Relaxed surfaces of YFe2Si2 (I4/mmm)

Miller indices refer to the conventional cell with roughly a = 3.9 Å, c = 9.5 Å. A slab's termination, or an adsorbate's site, needn't be the most stable one. Unless it was free, the lattice is the bulk crystal's, which may come from another functional.

A (001) slab with Y beyond the crystal's formula (Fe6Si6Y4), relaxed in PBEsol:
16
Lattice="3.912 0 0 0 3.912 0 0 0 29.4859" pbc="T T F"
Y 0 0 7.964
Si 1.956 1.956 8.84
Fe 1.956 0 10.002
Fe 0 1.956 10.002
Si 0 0 11.115
Y 1.956 1.956 12.395
Si 0 0 13.647
Fe 1.956 0 14.743
Fe 0 1.956 14.743
Si 1.956 1.956 15.839
Y 0 0 17.091
Si 1.956 1.956 18.371
Fe 1.956 0 19.484
Fe 0 1.956 19.484
Si 0 0 20.646
Y 1.956 1.956 21.522
